Relaxed structures from a DFT study of the reaction Ge2H6(g) + Cl* → GeH3* + GeH3Cl(g) (exchange with a surface group; the two bonds swap partners) at a surface Ge atom on Cl-covered Ge(111)

They can include metastable forms and reference structures, such as a clean host or a free molecule. Learned potentials proposed many of the starting structures, and made any amorphous part.

A slab (Cl9Ge74H15), relaxed in r2SCAN+rVV10 with the first 27 atoms held:
98
Lattice="12.0007 0 0 -6.0004 10.3929 0 0 0 32.5" pbc="T T F"
H 0 0 6
H 4 0 6
H 8.001 0 6
H -2 3.464 6
H 2 3.464 6
H 6 3.464 6
H -4 6.929 6
H 0 6.929 6
H 4 6.929 6
Ge 0 0 7.54
Ge 4 0 7.54
Ge 8.001 0 7.54
Ge -2 3.464 7.54
Ge 2 3.464 7.54
Ge 6 3.464 7.54
Ge -4 6.929 7.54
Ge 0 6.929 7.54
Ge 4 6.929 7.54
Ge 0 2.309 8.357
Ge 4 2.309 8.357
Ge 8.001 2.309 8.357
Ge -2 5.774 8.357
Ge 2 5.774 8.357
Ge 6 5.774 8.357
Ge -4 9.238 8.357
Ge 0 9.238 8.357
Ge 4 9.238 8.357
Ge 0.002 2.308 10.794
Ge 4.003 2.308 10.794
Ge 8.003 2.308 10.795
Ge -1.998 5.772 10.794
Ge 2.003 5.772 10.794
Ge 6.003 5.773 10.794
Ge -3.998 9.237 10.793
Ge 0.002 9.237 10.794
Ge 4.003 9.237 10.794
Ge 2.004 1.151 11.611
Ge 6.004 1.152 11.612
Ge 10.005 1.152 11.613
Ge 0.004 4.616 11.61
Ge 4.005 4.616 11.61
Ge 8.005 4.617 11.612
Ge -1.997 8.081 11.611
Ge 2.004 8.081 11.61
Ge 6.006 8.081 11.611
Ge 2.007 1.149 14.057
Ge 6.007 1.151 14.059
Ge 10.007 1.151 14.059
Ge 0.006 4.615 14.055
Ge 4.008 4.615 14.055
Ge 8.007 4.616 14.059
Ge -1.996 8.081 14.056
Ge 2.007 8.081 14.055
Ge 6.009 8.081 14.056
Ge -1.992 3.46 14.88
Ge 2.008 3.458 14.873
Ge 6.009 3.46 14.881
Ge -3.992 6.923 14.884
Ge 0.006 6.925 14.872
Ge 4.01 6.925 14.873
Ge -5.992 10.388 14.883
Ge -1.992 10.388 14.883
Ge 2.008 10.388 14.881
Ge -1.991 3.459 17.331
Ge 2.009 3.455 17.321
Ge 6.01 3.46 17.331
Ge -3.991 6.923 17.336
Ge 0.006 6.926 17.319
Ge 4.014 6.925 17.32
Ge -5.991 10.387 17.334
Ge -1.991 10.388 17.334
Ge 2.009 10.388 17.332
Ge 0.012 2.305 18.109
Ge 4.011 2.305 18.109
Ge 8.011 2.304 18.11
Ge -1.986 5.767 18.11
Ge 2.011 5.769 18.076
Ge 6.009 5.768 18.112
Ge -3.989 9.232 18.113
Ge 0.012 9.23 18.11
Ge 4.01 9.23 18.109
Cl 2.014 5.769 20.233
Cl 0.022 2.314 20.264
Cl 4.007 2.317 20.264
Cl 8.015 2.302 20.265
Cl -1.961 5.767 20.265
Cl 5.992 5.768 20.267
Cl -3.985 9.23 20.268
Cl 0.019 9.213 20.265
Cl 4.011 9.213 20.264
H 0.293 4.481 22.783
H 3.792 4.537 22.849
H 0.226 6.945 22.933
H 3.722 7.006 22.863
Ge 0.804 5.684 23.567
Ge 3.214 5.752 23.567
H 0.284 5.584 24.997
H 3.738 5.76 24.999

A slab (Cl8Ge73H12), relaxed in r2SCAN+rVV10 with the first 27 atoms held:
93
Lattice="12.0007 0 0 -6.0004 10.3929 0 0 0 32.5" pbc="T T F"
H 0 0 6
H 4 0 6
H 8.001 0 6
H -2 3.464 6
H 2 3.464 6
H 6 3.464 6
H -4 6.929 6
H 0 6.929 6
H 4 6.929 6
Ge 0 0 7.54
Ge 4 0 7.54
Ge 8.001 0 7.54
Ge -2 3.464 7.54
Ge 2 3.464 7.54
Ge 6 3.464 7.54
Ge -4 6.929 7.54
Ge 0 6.929 7.54
Ge 4 6.929 7.54
Ge 0 2.309 8.357
Ge 4 2.309 8.357
Ge 8.001 2.309 8.357
Ge -2 5.774 8.357
Ge 2 5.774 8.357
Ge 6 5.774 8.357
Ge -4 9.238 8.357
Ge 0 9.238 8.357
Ge 4 9.238 8.357
Ge 0.004 2.307 10.794
Ge 4.004 2.311 10.794
Ge 8.003 2.307 10.793
Ge -1.996 5.769 10.794
Ge 2.003 5.772 10.794
Ge 6.003 5.774 10.794
Ge -3.998 9.237 10.799
Ge 0.001 9.235 10.794
Ge 3.999 9.236 10.794
Ge 2.007 1.155 11.614
Ge 6.004 1.152 11.608
Ge 10.005 1.152 11.608
Ge 0.006 4.614 11.613
Ge 4.006 4.62 11.613
Ge 8.004 4.616 11.608
Ge -1.995 8.076 11.613
Ge 2.001 8.08 11.613
Ge 6 8.082 11.614
Ge 2.015 1.161 14.061
Ge 6.007 1.151 14.053
Ge 10.006 1.151 14.053
Ge 0.013 4.61 14.059
Ge 4.008 4.624 14.059
Ge 8.006 4.614 14.053
Ge -1.99 8.067 14.061
Ge 1.999 8.076 14.059
Ge 5.994 8.082 14.061
Ge 0.015 0.004 14.868
Ge -1.992 3.459 14.874
Ge 2.019 3.468 14.896
Ge 6.008 3.46 14.874
Ge 0.01 6.911 14.895
Ge 3.996 6.929 14.897
Ge 7.998 6.925 14.868
Ge -1.989 10.378 14.868
Ge 2.007 10.387 14.874
Ge 0.017 0.004 17.314
Ge -1.992 3.458 17.324
Ge 2.019 3.513 17.349
Ge 6.009 3.459 17.324
Ge 0.053 6.886 17.349
Ge 7.998 6.924 17.315
Ge -1.985 10.376 17.315
Ge 2.009 10.389 17.324
Ge 3.956 6.905 17.351
Ge 0.028 2.32 18.085
Ge 4.009 2.291 18.083
Ge 8.01 2.304 18.102
Ge -1.998 5.774 18.082
Ge 5.987 5.775 18.087
Ge -3.989 9.231 18.094
Ge 0.018 9.208 18.086
Ge 4.021 9.237 18.082
Ge 2.011 5.766 18.299
Cl 4.082 2.185 20.244
Cl -2.117 5.764 20.243
Cl 4.082 9.351 20.243
Cl 8.014 2.3 20.26
Cl 0.062 2.383 20.251
Cl 5.924 5.766 20.254
Cl -3.986 9.229 20.252
Cl 0.061 9.151 20.252
Ge 2.015 5.767 20.749
H 2.842 4.572 21.181
H 0.567 5.65 21.183
H 2.638 7.081 21.179

A slab (Cl9Ge72H9), relaxed in r2SCAN+rVV10 with the first 27 atoms held:
90
Lattice="12.0007 0 0 -6.0004 10.3929 0 0 0 27.5" pbc="T T F"
H 0 0 6
H 4 0 6
H 8.001 0 6
H -2 3.464 6
H 2 3.464 6
H 6 3.464 6
H -4 6.929 6
H 0 6.929 6
H 4 6.929 6
Ge 0 0 7.54
Ge 4 0 7.54
Ge 8.001 0 7.54
Ge -2 3.464 7.54
Ge 2 3.464 7.54
Ge 6 3.464 7.54
Ge -4 6.929 7.54
Ge 0 6.929 7.54
Ge 4 6.929 7.54
Ge 0 2.309 8.357
Ge 4 2.309 8.357
Ge 8.001 2.309 8.357
Ge -2 5.774 8.357
Ge 2 5.774 8.357
Ge 6 5.774 8.357
Ge -4 9.238 8.357
Ge 0 9.238 8.357
Ge 4 9.238 8.357
Ge 0.003 2.308 10.794
Ge 4.003 2.308 10.794
Ge 8.003 2.308 10.794
Ge -1.997 5.772 10.794
Ge 2.003 5.772 10.794
Ge 6.003 5.772 10.794
Ge -3.998 9.236 10.794
Ge 0.003 9.236 10.794
Ge 4.003 9.236 10.794
Ge 2.005 1.152 11.611
Ge 6.005 1.152 11.611
Ge 10.005 1.152 11.611
Ge 0.004 4.616 11.611
Ge 4.005 4.617 11.611
Ge 8.005 4.616 11.611
Ge -1.996 8.081 11.611
Ge 2.004 8.081 11.611
Ge 6.005 8.081 11.611
Ge 2.007 1.151 14.057
Ge 6.007 1.151 14.057
Ge 10.007 1.151 14.057
Ge 0.007 4.615 14.057
Ge 4.007 4.615 14.057
Ge 8.007 4.615 14.057
Ge -1.994 8.079 14.057
Ge 2.007 8.079 14.057
Ge 6.007 8.079 14.057
Ge -1.992 3.459 14.879
Ge 2.009 3.46 14.879
Ge 6.009 3.459 14.879
Ge -3.992 6.924 14.879
Ge 0.008 6.924 14.879
Ge 4.009 6.924 14.879
Ge -5.992 10.388 14.879
Ge -1.992 10.388 14.879
Ge 2.009 10.388 14.879
Ge -1.99 3.458 17.329
Ge 2.01 3.458 17.329
Ge 6.011 3.458 17.329
Ge -3.991 6.923 17.329
Ge 0.01 6.923 17.329
Ge 4.01 6.922 17.329
Ge -5.99 10.387 17.329
Ge -1.99 10.387 17.329
Ge 2.01 10.387 17.329
Ge 0.012 2.303 18.107
Ge 4.012 2.303 18.107
Ge 8.012 2.303 18.107
Ge -1.989 5.767 18.106
Ge 2.012 5.767 18.107
Ge 6.012 5.767 18.107
Ge -3.989 9.231 18.107
Ge 0.012 9.231 18.107
Ge 4.012 9.231 18.107
Cl 0.015 2.301 20.262
Cl 4.015 2.301 20.261
Cl 8.015 2.301 20.262
Cl -1.985 5.765 20.261
Cl 2.016 5.766 20.262
Cl 6.016 5.765 20.262
Cl -3.985 9.229 20.262
Cl 0.015 9.23 20.261
Cl 4.016 9.229 20.261

A slab (Cl8Ge73H12), relaxed in r2SCAN+rVV10 with the first 27 atoms held:
93
Lattice="12.0007 0 0 -6.0004 10.3929 0 0 0 27.5" pbc="T T F"
H 0 0 6
H 4 0 6
H 8.001 0 6
H -2 3.464 6
H 2 3.464 6
H 6 3.464 6
H -4 6.929 6
H 0 6.929 6
H 4 6.929 6
Ge 0 0 7.54
Ge 4 0 7.54
Ge 8.001 0 7.54
Ge -2 3.464 7.54
Ge 2 3.464 7.54
Ge 6 3.464 7.54
Ge -4 6.929 7.54
Ge 0 6.929 7.54
Ge 4 6.929 7.54
Ge 0 2.309 8.357
Ge 4 2.309 8.357
Ge 8.001 2.309 8.357
Ge -2 5.774 8.357
Ge 2 5.774 8.357
Ge 6 5.774 8.357
Ge -4 9.238 8.357
Ge 0 9.238 8.357
Ge 4 9.238 8.357
Ge 0.004 2.307 10.794
Ge 4.004 2.311 10.794
Ge 8.003 2.307 10.793
Ge -1.996 5.769 10.794
Ge 2.003 5.772 10.794
Ge 6.003 5.774 10.794
Ge -3.998 9.237 10.799
Ge 0.001 9.235 10.794
Ge 3.999 9.236 10.794
Ge 2.007 1.155 11.614
Ge 6.004 1.152 11.608
Ge 10.005 1.152 11.608
Ge 0.006 4.614 11.613
Ge 4.006 4.62 11.613
Ge 8.004 4.616 11.608
Ge -1.995 8.076 11.613
Ge 2.001 8.08 11.613
Ge 6 8.082 11.614
Ge 2.015 1.161 14.061
Ge 6.007 1.151 14.053
Ge 10.006 1.151 14.053
Ge 0.013 4.61 14.059
Ge 4.008 4.624 14.059
Ge 8.006 4.614 14.053
Ge -1.99 8.067 14.061
Ge 1.999 8.076 14.059
Ge 5.994 8.082 14.061
Ge 0.015 0.004 14.868
Ge -1.992 3.459 14.874
Ge 2.019 3.468 14.896
Ge 6.008 3.46 14.874
Ge 0.01 6.911 14.895
Ge 3.996 6.929 14.897
Ge 7.998 6.925 14.868
Ge -1.989 10.378 14.868
Ge 2.007 10.387 14.874
Ge 0.017 0.004 17.314
Ge -1.992 3.458 17.324
Ge 2.019 3.513 17.349
Ge 6.009 3.459 17.324
Ge 0.053 6.886 17.349
Ge 7.998 6.924 17.315
Ge -1.985 10.376 17.315
Ge 2.009 10.389 17.324
Ge 3.955 6.905 17.351
Ge 0.028 2.32 18.085
Ge 4.009 2.291 18.083
Ge 8.01 2.304 18.102
Ge -1.998 5.774 18.082
Ge 5.987 5.775 18.087
Ge -3.989 9.231 18.094
Ge 0.018 9.208 18.086
Ge 4.021 9.237 18.082
Ge 2.011 5.766 18.299
Cl 4.082 2.185 20.244
Cl -2.117 5.764 20.244
Cl 4.082 9.351 20.243
Cl 8.014 2.3 20.26
Cl 0.062 2.383 20.251
Cl 5.924 5.766 20.254
Cl -3.986 9.229 20.252
Cl 0.061 9.15 20.252
Ge 2.015 5.767 20.749
H 2.842 4.572 21.181
H 0.567 5.65 21.183
H 2.638 7.081 21.179
